Relaxed structures from a DFT study of interstitial H near the interface of amorphous HfO2 on amorphous InGaZn4O7

They can include metastable forms and reference structures, such as a clean host or a free molecule. Learned potentials proposed many of the starting structures, and made any amorphous part.

A periodic cell (Ga11HHf40In11O157Zn44, charge -1), relaxed in r2SCAN:
264
Lattice="11 0 0 0 11 0 0 0 26.5684" pbc="T T T"
O 4.378 8.715 0.056
O 3.112 6.454 0.525
O 0.168 7.205 0.64
In 1.627 2.574 0.765
O 6.826 9.051 0.894
O 9.761 9.551 0.947
Zn 0.186 10.875 1.023
Zn 7.32 7.166 1.116
O 6.191 5.542 1.237
Zn 2.849 8.378 1.249
Zn 5.926 1.843 1.349
O 1.442 4.522 1.405
O 1.867 9.985 1.442
O 5.195 0.027 1.569
In 8.016 10.594 1.581
Zn 4.447 6.007 1.919
O 10.922 1.661 1.981
Zn 3.333 0.054 2.132
Zn 10.21 7.957 2.216
O 7.836 1.497 2.356
O 2.676 1.884 2.441
Zn 5.569 9.196 2.468
O 5.44 3.25 2.581
Zn 6.963 4.372 2.64
Ga 9.358 2.404 2.749
O 8.937 4.167 2.665
O 8.443 7.288 2.783
O 4.269 7.843 2.76
Zn 1.487 5.192 3.18
O 3.477 5.476 3.594
O 7.07 9.983 3.576
Zn 1.025 1.862 3.674
In 3.763 3.249 3.716
O 0.133 6.499 3.675
O 10.297 9.169 3.947
O 3.996 10.579 3.999
In 9.04 5.734 4.121
Zn 5.793 0.266 4.348
O 1.739 3.556 4.408
Zn 8.22 8.704 4.442
O 10.001 1.89 4.492
Ga 3.721 7.155 4.456
O 7.075 4.904 4.587
O 2.229 8.349 4.593
Zn 10.16 10.953 4.707
Ga 0.442 7.939 4.794
O 5.021 2.081 5.028
O 1.294 0.318 5.076
Ga 2.755 10.047 5.174
Zn 6.369 3.381 5.45
O 8.264 7.213 5.673
O 5.069 7.424 5.661
Zn 1.016 4.675 5.909
O 10.017 4.955 5.859
Zn 9.556 3.057 6.083
Zn 6.518 6.154 6.079
O 8.909 10.427 6.1
O 2.277 6.041 6.397
O 6.015 10.863 6.36
Ga 1.187 1.351 6.637
O 0.072 7.94 6.586
O 7.763 2.433 6.717
Zn 5.364 9.007 6.747
Zn 4.67 1.302 6.757
Ga 7.684 0.516 6.932
O 0.445 2.985 6.918
O 5.352 4.526 6.868
O 3.334 9.545 6.883
In 9.455 6.574 7.325
O 2.852 1.158 7.412
Zn 10.181 9.57 7.362
Zn 3.691 5.276 7.475
Zn 1.932 7.581 7.623
O 0.131 0.28 7.711
O 7.623 5.533 7.973
O 6.34 8.35 8.344
In 6.582 3.658 8.41
O 5.24 2.02 8.491
Ga 2.67 10.455 8.463
O 7.701 0.273 8.746
Zn 0.654 3.89 8.709
O 10.682 5.569 8.726
O 9.397 8.4 8.753
O 1.479 9.068 8.842
O 2.611 4.133 8.911
O 3.516 6.888 8.867
Zn 3.321 2.347 9.209
Ga 0.244 0.926 9.445
Zn 4.632 8.361 9.465
Zn 5.745 0.557 9.635
In 6.728 6.466 9.607
O 4.202 10.256 9.598
O 2.045 0.761 9.836
O 10.685 2.601 9.807
In 7.702 9.348 9.807
O 5.361 4.882 10.034
In 10.951 8.951 10.315
Zn 8.278 1.343 10.437
O 7.374 3.107 10.398
O 10.104 10.89 10.397
In 3.307 5.5 10.463
Ga 10.279 5.912 10.462
O 8.429 6.119 10.872
O 6.059 8.002 10.864
O 4.086 2.088 11.036
O 0.538 7.107 11.054
O 6.904 10.986 11.102
Zn 5.581 3.345 11.372
O 8.947 8.871 11.503
In 3.325 10.972 11.536
Zn 8.41 4.262 11.628
O 10.412 4.543 11.713
Zn 10.756 2.617 11.774
O 1.574 9.778 11.91
O 2.288 4.587 12.08
O 3.712 6.901 12.082
Zn 2.055 7.938 12.166
O 9.075 1.586 12.31
Zn 9.419 10.618 12.279
Zn 2.732 2.65 12.387
Zn 8.305 7.387 12.543
Ga 5.162 7.947 12.598
O 4.724 9.743 12.587
O 1.008 1.793 12.952
Zn 6.389 10.78 12.964
Zn 0.555 5.423 13.07
O 5.127 4.013 13.168
O 6.561 7.026 13.412
O 3.697 0.93 13.455
O 8.16 4.087 13.541
Zn 3.452 5.085 13.654
Zn 1.039 10.844 13.693
O 6.524 1.616 13.794
O 1.381 7.089 13.763
Ga 8.261 2.259 13.889
O 9.543 6.643 13.868
O 10.207 9.944 13.911
Zn 6.47 5.088 13.962
O 7.191 9.588 14.296
O 2.921 3.187 14.37
Zn 10.735 8.088 14.36
O 10.911 4.232 14.61
Zn 4.072 10.255 14.604
Hf 4.78 2.24 14.688
O 4.526 8.182 14.692
O 2.181 9.698 14.853
Hf 1.111 2.656 14.986
O 9.322 1.507 15.194
Hf 9.257 5.226 15.32
Hf 2.578 7.694 15.397
Hf 8.762 10.29 15.432
O 3.075 5.734 15.474
Hf 6.525 7.837 15.537
O 0.972 0.814 15.6
O 7.248 5.874 15.596
O 4.749 0.682 16.009
O 5.045 3.751 16.057
O 8.159 3.724 16.198
O 0.646 7.906 16.157
O 8.466 8.323 16.156
O 7.543 0.441 16.575
O 10.261 9.952 16.707
O 1.818 3.272 16.785
Hf 1.32 10.225 16.876
O 5.392 6.578 17.008
O 5.867 9.121 16.995
O 9.785 5.989 17.078
O 2.922 8.756 17.135
Hf 8.722 2.063 17.236
Hf 3.338 4.633 17.189
Hf 6.583 4.701 17.375
Hf 10.138 7.961 17.54
Hf 5.82 0.092 17.68
O 10.23 3.481 18.033
O 1.911 0.657 18.095
Hf 4.496 7.955 18.159
O 10.104 0.991 18.34
O 7.22 2.835 18.322
O 2.981 6.253 18.398
Hf 0.875 2.267 18.514
O 4.873 4.288 18.514
O 7.677 5.763 18.726
O 0.485 9.238 18.662
O 4.63 9.932 18.925
O 8.805 8.611 19.019
O 7.44 0.246 19.061
O 2.273 3.809 19.145
O 5.077 1.491 19.195
Hf 9.562 5.092 19.171
O 0.163 6.66 19.22
Hf 9.278 10.602 19.636
O 5.67 7.601 19.799
Hf 4.17 3.225 20.102
Hf 1.77 5.62 20.124
Hf 7.173 2.003 20.35
O 8.649 3.599 20.367
Hf 7.65 7.657 20.415
O 0.564 1.963 20.499
Hf 1.082 8.833 20.485
Hf 4.359 10.989 20.57
O 2.391 10.328 20.668
O 10.919 4.622 20.773
O 2.651 7.498 20.789
O 8.936 1.116 20.926
O 8.971 6.332 20.959
O 3.298 1.679 21.143
O 5.843 3.331 21.127
O 10.821 10.335 21.084
O 3.365 4.783 21.274
O 8.297 9.484 21.355
O 6.146 0.544 21.462
Hf 9.987 2.759 21.59
Hf 4.719 7.361 21.636
O 4.782 9.455 21.842
Hf 1.564 0.789 21.889
O 5.801 5.743 21.885
O 10.954 7.909 22.095
O 6.711 7.916 22.334
O 1.348 5.818 22.394
Hf 10.168 5.912 22.518
O 7.774 2.642 22.714
Hf 6.638 10.012 22.695
O 1.494 2.973 22.818
O 10.8 1.061 23.042
Hf 6.432 4.247 22.982
O 1.478 9.669 23.037
Hf 9.962 9.924 22.975
Hf 2.737 4.406 23.186
O 10.201 3.95 23.259
O 3.723 7.429 23.377
Hf 1.655 7.621 23.442
O 4.536 3.433 23.527
O 8.249 5.624 23.518
O 8.299 10.934 23.569
O 2.569 0.832 23.716
O 8.912 8.371 23.969
O 5.719 0.677 24.282
Hf 7.204 7.206 24.424
Hf 0.366 2.482 24.549
O 6.131 9.039 24.521
Hf 7.719 1.585 24.608
O 5.603 5.718 24.577
O 0.049 6.778 24.56
O 2.519 5.744 24.741
Hf 4.087 1.871 24.808
O 10.816 9.821 24.911
O 7.204 3.602 25.039
Zn 9.073 4.265 24.98
Hf 1.893 10.411 25.006
O 9.495 2.109 25.224
O 2.334 3.05 25.332
O 2.229 8.398 25.264
Hf 4.151 7.14 25.392
O 10.954 4.207 25.748
Hf 10.005 8.166 25.753
O 3.651 0.127 25.878
O 0.908 0.975 26.043
H 6.022 7.282 26.019
O 8.425 6.943 26.066
Hf 5.556 10.273 26.085
Zn 5.875 4.425 26.191
Hf 1.183 5.707 26.326
O 7.234 0.548 26.376
O 4.964 2.698 26.401

A periodic cell (Ga11HHf40In11O157Zn44, charge -1), relaxed in r2SCAN:
264
Lattice="11 0 0 0 11 0 0 0 26.5684" pbc="T T T"
O 4.375 8.633 0.144
O 2.985 6.486 0.587
O 0.035 7.178 0.63
In 1.561 2.541 0.79
O 6.779 8.869 0.934
O 9.74 9.517 0.96
Zn 7.462 7.023 1.079
Zn 0.16 10.831 1.07
O 6.175 5.549 1.334
Zn 5.948 1.767 1.351
O 1.348 4.493 1.414
Zn 2.814 8.368 1.388
O 1.842 9.979 1.529
In 7.956 10.478 1.558
O 5.199 10.94 1.561
Zn 4.42 6.059 1.931
O 10.916 1.617 2.012
Zn 3.346 0.039 2.154
Zn 10.222 7.95 2.236
O 7.848 1.393 2.34
O 2.672 1.865 2.431
Zn 5.552 9.074 2.497
O 5.49 3.157 2.604
O 8.925 4.106 2.679
Zn 6.951 4.351 2.69
Ga 9.333 2.34 2.767
O 8.475 7.226 2.786
O 4.19 7.807 2.868
Zn 1.501 5.149 3.178
O 3.487 5.401 3.586
O 7.046 9.912 3.583
Zn 1.03 1.829 3.69
In 3.785 3.203 3.704
O 0.157 6.467 3.694
O 10.282 9.143 3.961
O 3.99 10.598 4.026
In 9.075 5.684 4.126
Zn 5.804 0.226 4.354
O 1.756 3.512 4.418
Zn 8.221 8.663 4.447
O 9.992 1.863 4.514
O 7.114 4.868 4.624
Ga 3.632 7.03 4.593
O 2.205 8.341 4.608
Zn 10.158 10.929 4.728
Ga 0.429 7.92 4.805
O 5.041 2.053 5.041
O 1.288 0.293 5.088
Ga 2.753 10.023 5.178
Zn 6.387 3.346 5.466
O 8.294 7.181 5.677
O 5.07 7.374 5.694
Zn 1.07 4.674 5.89
O 10.065 4.942 5.875
Zn 9.584 3.046 6.099
Zn 6.543 6.131 6.088
O 8.917 10.39 6.121
O 2.402 6.077 6.256
O 6.027 10.833 6.373
Ga 1.201 1.341 6.639
O 0.111 7.915 6.609
O 7.788 2.41 6.735
Zn 5.382 8.974 6.738
Zn 4.69 1.282 6.764
Ga 7.7 0.492 6.943
O 0.489 2.989 6.919
O 5.373 4.501 6.876
O 3.314 9.484 6.896
In 9.48 6.56 7.336
O 2.869 1.122 7.405
Zn 10.213 9.556 7.383
Zn 3.726 5.285 7.473
Zn 2.014 7.656 7.556
O 0.124 0.292 7.714
O 7.647 5.517 7.981
O 6.358 8.337 8.347
In 6.602 3.643 8.415
O 5.25 2.008 8.498
Ga 2.68 10.455 8.475
Zn 0.664 3.879 8.711
O 10.704 5.561 8.737
O 7.71 0.263 8.758
O 3.511 6.895 8.836
O 9.413 8.385 8.764
O 1.475 9.085 8.848
O 2.628 4.142 8.878
Zn 3.339 2.353 9.207
Ga 0.254 0.923 9.451
Zn 4.65 8.356 9.459
Zn 5.757 0.548 9.642
In 6.749 6.456 9.61
O 4.212 10.25 9.601
O 2.059 0.777 9.839
O 10.686 2.598 9.804
In 7.716 9.339 9.812
O 5.362 4.888 10.027
In 10.963 8.945 10.33
Zn 8.283 1.345 10.445
O 7.382 3.112 10.406
In 3.307 5.511 10.445
O 10.115 10.886 10.402
Ga 10.293 5.911 10.469
O 8.443 6.119 10.882
O 6.066 7.992 10.861
O 4.101 2.093 11.037
O 0.549 7.103 11.077
O 6.916 10.983 11.11
Zn 5.591 3.359 11.375
O 8.953 8.864 11.508
In 3.336 10.977 11.541
Zn 8.419 4.265 11.643
O 10.42 4.543 11.72
Zn 10.761 2.62 11.769
O 1.589 9.779 11.914
O 2.294 4.593 12.056
O 3.724 6.895 12.08
Zn 2.073 7.942 12.19
O 9.081 1.594 12.318
Zn 9.415 10.621 12.274
Zn 2.746 2.663 12.371
Zn 8.321 7.384 12.561
Ga 5.177 7.943 12.593
O 4.731 9.733 12.578
O 1.032 1.792 12.921
Zn 6.385 10.784 12.967
Zn 0.554 5.444 13.075
O 5.147 4.019 13.171
O 6.569 7.03 13.422
O 3.725 0.917 13.464
O 8.167 4.096 13.556
Zn 3.47 5.104 13.616
Zn 1.049 10.833 13.685
O 6.536 1.619 13.799
O 1.4 7.095 13.783
Ga 8.27 2.269 13.902
O 9.559 6.645 13.889
O 10.211 9.947 13.895
Zn 6.476 5.091 13.995
O 7.196 9.6 14.296
O 2.941 3.189 14.35
Zn 10.753 8.098 14.372
O 10.912 4.234 14.596
Zn 4.08 10.247 14.608
Hf 4.795 2.24 14.688
O 4.536 8.198 14.712
O 2.191 9.68 14.86
Hf 1.119 2.659 14.95
O 9.327 1.518 15.209
Hf 9.268 5.218 15.337
O 3.12 5.734 15.436
Hf 2.593 7.685 15.44
Hf 8.77 10.325 15.416
Hf 6.533 7.858 15.545
O 0.997 0.816 15.553
O 7.27 5.899 15.612
O 4.755 0.688 16.028
O 5.082 3.749 16.065
O 8.141 3.728 16.211
O 0.661 7.897 16.175
O 8.472 8.354 16.159
O 7.531 0.46 16.569
O 10.288 9.968 16.646
O 1.808 3.295 16.736
Hf 1.341 10.259 16.861
O 5.417 6.609 17.021
O 5.881 9.131 17.017
Hf 3.378 4.605 17.14
O 9.797 6.008 17.091
O 2.941 8.789 17.167
Hf 8.701 2.08 17.284
Hf 6.617 4.76 17.416
Hf 10.133 8.008 17.521
Hf 5.835 0.103 17.68
O 1.945 0.709 18.049
O 10.215 3.488 17.993
Hf 4.5 7.954 18.192
O 10.153 1.009 18.298
O 2.968 6.251 18.291
O 7.285 2.965 18.42
Hf 0.903 2.314 18.486
O 4.911 4.342 18.514
O 0.454 9.325 18.633
O 7.71 5.874 18.77
O 7.512 0.413 19.044
O 8.795 8.706 18.988
O 4.714 9.912 18.973
O 2.387 3.791 19.05
O 5.053 1.51 19.168
Hf 9.624 5.124 19.166
O 0.185 6.77 19.226
Hf 9.33 10.682 19.632
O 5.658 7.492 19.847
Hf 1.809 5.637 20.029
Hf 4.191 3.228 20.066
Hf 7.683 7.678 20.34
Hf 7.261 2.087 20.435
Hf 1.101 8.819 20.409
O 0.684 1.915 20.464
O 8.719 3.709 20.472
O 0.128 4.479 20.461
Hf 4.361 0.026 20.562
O 2.41 10.33 20.645
O 2.718 7.526 20.653
O 9.052 1.231 20.92
O 9.042 6.404 20.96
O 5.875 3.483 21.097
O 10.859 10.359 21.055
O 3.34 1.703 21.198
O 3.314 4.774 21.219
O 8.317 9.55 21.345
O 6.179 0.546 21.419
Hf 10.2 2.878 21.543
Hf 4.676 7.434 21.684
Hf 1.583 0.757 21.905
O 4.741 9.507 21.878
O 10.992 8 22.043
O 6.726 7.935 22.257
O 1.269 5.884 22.354
O 5.435 5.806 22.458
O 7.603 2.505 22.72
Hf 9.966 6.14 22.732
Hf 6.59 10.039 22.681
O 1.399 3.057 22.817
Hf 9.95 9.89 22.884
O 10.79 1.09 23.031
Hf 6.403 4.169 23.021
O 1.45 9.751 23.048
Hf 2.682 4.49 23.12
O 10.112 4.097 23.206
O 8.007 5.572 23.432
O 3.56 7.532 23.367
Hf 1.546 7.676 23.46
O 4.477 3.484 23.623
O 9.071 7.966 23.643
O 2.533 0.889 23.745
O 8.262 10.8 23.655
O 5.665 0.628 24.273
Hf 7.212 7.273 24.364
O 5.91 8.918 24.492
Hf 7.68 1.546 24.596
Hf 0.287 2.531 24.56
O 0.035 6.747 24.599
Hf 4.036 1.884 24.849
O 2.475 5.748 24.757
O 10.709 9.696 24.838
O 7.083 3.6 25.023
Hf 1.804 10.451 25.005
O 9.412 2.167 25.204
Zn 8.943 4.44 25.156
O 5.643 6.162 25.241
O 2.129 8.458 25.301
O 2.263 3.006 25.396
Hf 3.943 7.227 25.399
H 8.033 8.72 25.541
Hf 9.841 8.12 25.743
O 10.882 4.211 25.756
O 3.608 0.071 25.879
O 0.789 0.945 26.036
O 8.45 6.468 25.951
Hf 5.502 10.219 26.079
Zn 5.833 4.418 26.302
O 7.17 0.478 26.371
O 4.937 2.67 26.448
Hf 1.107 5.708 26.355

A periodic cell (Ga11HHf40In11O157Zn44, charge -1), relaxed in r2SCAN:
264
Lattice="11 0 0 0 11 0 0 0 26.5684" pbc="T T T"
O 4.915 2.954 0.002
O 10.936 7.131 0.629
Zn 10.718 0.02 0.72
O 3.041 6.731 0.687
In 1.634 2.49 0.781
O 1.451 10.085 0.813
O 6.296 8.908 0.882
O 9.475 9.519 0.904
Zn 7.25 7.218 1.146
Zn 2.32 8.464 1.151
O 1.455 4.5 1.328
O 5.438 0.208 1.441
O 6.168 5.601 1.356
Zn 5.924 2.069 1.455
In 7.677 10.508 1.568
Zn 3.455 0.049 1.835
O 10.873 1.671 1.924
H 3.613 9.27 1.868
Zn 4.425 6.147 2.069
O 7.827 1.523 2.151
Zn 10.087 8.035 2.179
O 2.68 1.761 2.441
Ga 9.309 2.403 2.699
O 8.936 4.179 2.679
Zn 6.961 4.523 2.742
Zn 5.272 9.123 2.662
O 8.387 7.294 2.803
O 5.517 3.285 2.861
Zn 1.442 5.132 3.128
O 4.877 7.453 3.423
Zn 0.98 1.744 3.624
O 3.367 5.36 3.602
O 7.03 9.973 3.573
In 3.699 3.177 3.743
O 0.132 6.46 3.657
O 10.344 9.14 3.895
O 4.076 10.511 3.911
In 9.095 5.734 4.133
Zn 5.803 0.259 4.402
O 9.946 1.828 4.442
O 1.657 3.454 4.356
Zn 8.158 8.661 4.422
O 2.291 8.278 4.494
O 7.182 4.864 4.703
Ga 0.492 7.914 4.738
Zn 10.123 10.904 4.654
Ga 3.693 6.883 4.762
O 1.337 0.257 5.038
O 4.972 1.989 5.076
Ga 2.813 9.978 5.08
Zn 6.324 3.324 5.378
O 8.313 7.21 5.684
Zn 1.073 4.626 5.867
O 10.077 4.927 5.87
Zn 9.572 3.025 6.042
Zn 6.596 6.099 6.143
O 8.928 10.358 6.085
O 4.937 7.137 6.165
O 2.394 6.032 6.262
O 6.034 10.77 6.4
O 0.155 7.902 6.548
Ga 1.221 1.296 6.595
O 7.787 2.363 6.702
Zn 4.706 1.244 6.814
Zn 5.377 8.92 6.801
O 3.317 9.485 6.833
Ga 7.718 0.455 6.931
O 0.483 2.937 6.886
O 5.369 4.367 6.877
In 9.513 6.541 7.321
Zn 10.238 9.523 7.328
O 2.869 1.11 7.415
Zn 3.856 5.4 7.458
Zn 2.014 7.621 7.548
O 0.153 0.246 7.685
O 7.653 5.494 7.965
In 6.636 3.578 8.377
O 6.411 8.321 8.399
Ga 2.697 10.429 8.443
O 5.272 1.952 8.538
O 7.753 0.231 8.749
Zn 0.683 3.836 8.679
O 10.717 5.521 8.725
O 9.468 8.357 8.738
O 1.512 9.049 8.831
O 2.628 4.112 8.891
O 3.51 6.88 8.877
Zn 3.348 2.334 9.203
Ga 0.272 0.884 9.42
Zn 4.676 8.319 9.491
Zn 5.793 0.479 9.639
In 6.764 6.41 9.614
O 4.227 10.21 9.58
O 2.071 0.73 9.837
O 10.703 2.555 9.793
In 7.773 9.305 9.799
O 5.369 4.852 10.024
In 0.004 8.906 10.306
Zn 8.313 1.313 10.43
O 7.403 3.076 10.39
In 3.305 5.458 10.442
O 10.146 10.843 10.39
Ga 10.32 5.865 10.46
O 8.467 6.076 10.873
O 6.08 7.933 10.886
O 4.095 2.061 11.047
O 0.58 7.061 11.061
O 6.957 10.935 11.107
Zn 5.6 3.318 11.344
O 8.99 8.821 11.499
In 3.35 10.947 11.523
Zn 8.445 4.216 11.626
O 10.442 4.498 11.715
Zn 10.799 2.573 11.757
O 1.613 9.738 11.915
O 2.298 4.553 12.075
O 3.741 6.831 12.117
Zn 2.095 7.899 12.174
O 9.112 1.553 12.309
Zn 9.449 10.58 12.261
Zn 2.761 2.628 12.389
Zn 8.329 7.343 12.537
Ga 5.19 7.906 12.596
O 4.742 9.702 12.569
O 1.044 1.759 12.959
Zn 6.409 10.74 12.957
Zn 0.586 5.397 13.066
O 5.165 3.97 13.159
O 6.589 6.999 13.431
O 3.746 0.89 13.469
O 8.189 4.051 13.546
Zn 3.501 5.081 13.606
Zn 1.07 10.809 13.687
O 6.563 1.576 13.798
O 1.413 7.066 13.776
Ga 8.299 2.22 13.891
O 9.58 6.605 13.856
O 10.234 9.919 13.901
Zn 6.492 5.056 13.961
Zn 10.763 8.06 14.35
O 7.204 9.569 14.309
O 2.966 3.161 14.375
O 10.949 4.2 14.611
Zn 4.102 10.226 14.6
Hf 4.824 2.206 14.682
O 4.559 8.18 14.713
O 2.209 9.67 14.861
Hf 1.155 2.631 14.98
O 9.349 1.478 15.211
Hf 9.277 5.179 15.294
O 3.133 5.708 15.437
Hf 2.617 7.665 15.409
Hf 8.793 10.271 15.421
Hf 6.554 7.817 15.546
O 1.013 0.795 15.604
O 7.27 5.846 15.599
O 4.788 0.666 16.038
O 5.108 3.733 16.052
O 8.507 8.289 16.118
O 8.185 3.687 16.21
O 0.688 7.879 16.156
O 7.564 0.415 16.576
O 10.299 9.922 16.682
O 1.862 3.246 16.792
Hf 1.352 10.207 16.868
O 9.795 5.949 17.049
O 5.41 6.569 17.014
O 5.915 9.088 17.043
Hf 3.387 4.601 17.142
O 2.958 8.752 17.151
Hf 8.737 2.031 17.271
Hf 6.615 4.696 17.369
Hf 10.175 7.925 17.51
Hf 5.858 0.062 17.689
O 1.985 0.62 18.098
O 10.271 3.445 18.056
Hf 4.498 7.92 18.19
O 10.187 0.97 18.308
O 2.975 6.228 18.314
O 7.29 2.912 18.38
Hf 0.943 2.229 18.512
O 4.906 4.286 18.5
O 7.707 5.846 18.723
O 0.495 9.236 18.671
O 8.801 8.651 18.9
O 7.508 0.354 19.04
O 4.727 9.887 18.998
Hf 9.606 5.072 19.141
O 0.168 6.628 19.141
O 5.098 1.507 19.224
O 2.342 3.799 19.161
Hf 9.337 10.6 19.614
O 5.595 7.365 19.849
Hf 4.189 3.248 20.098
Hf 1.807 5.661 20.053
Hf 7.663 7.607 20.212
Hf 7.237 2.053 20.402
O 8.7 3.645 20.43
O 0.724 1.937 20.503
Hf 1.142 8.909 20.483
Hf 4.409 0.019 20.6
O -0.001 4.616 20.694
O 2.699 7.537 20.656
O 2.457 10.377 20.772
O 9.016 1.165 20.876
O 8.98 6.36 20.907
O 5.898 3.533 21.088
O 10.855 10.381 21.071
O 8.33 9.498 21.22
O 3.408 1.722 21.251
O 3.457 4.904 21.257
O 6.189 0.554 21.488
Hf 10.15 2.75 21.512
Hf 4.676 7.395 21.709
O 4.83 9.427 21.841
O 10.95 7.954 22.001
Hf 1.683 0.81 22.066
O 6.778 7.87 22.112
O 1.338 5.863 22.357
Hf 10.143 5.901 22.487
Hf 6.77 9.927 22.559
O 7.685 2.554 22.678
O 1.576 3.004 22.843
O 5.584 5.954 22.813
O 10.826 1.153 23.015
Hf 6.444 4.138 22.998
Hf 10.011 9.959 22.961
O 1.389 9.729 23.13
O 10.202 3.954 23.173
Hf 2.756 4.508 23.157
O 3.489 7.554 23.368
O 8.197 5.559 23.462
Hf 1.458 7.675 23.455
O 8.3 10.977 23.452
O 4.528 3.55 23.631
O 8.886 8.364 23.799
O 2.64 0.794 23.901
Hf 7.119 7.208 24.18
O 10.822 6.687 24.426
O 6.243 9.082 24.423
O 5.588 0.852 24.49
Hf 0.319 2.568 24.546
Hf 7.682 1.526 24.58
O 2.464 5.758 24.795
Zn 8.982 4.27 24.927
O 10.671 9.894 24.929
Hf 3.99 2.06 25.013
O 7.053 3.651 24.981
O 9.396 2.225 25.177
Hf 1.939 10.364 25.306
O 2.233 3.18 25.369
O 5.584 6.394 25.392
Hf 3.823 7.277 25.394
O 1.676 8.187 25.39
O 10.807 4.285 25.722
Hf 9.892 8.18 25.679
O 3.836 9.246 25.655
O 0.76 1.099 25.944
O 8.189 7.139 25.971
Hf 5.504 10.392 26.017
O 7.42 0.245 26.152
O 3.491 0.572 26.329
Zn 5.875 4.599 26.276
Hf 1.046 5.702 26.325
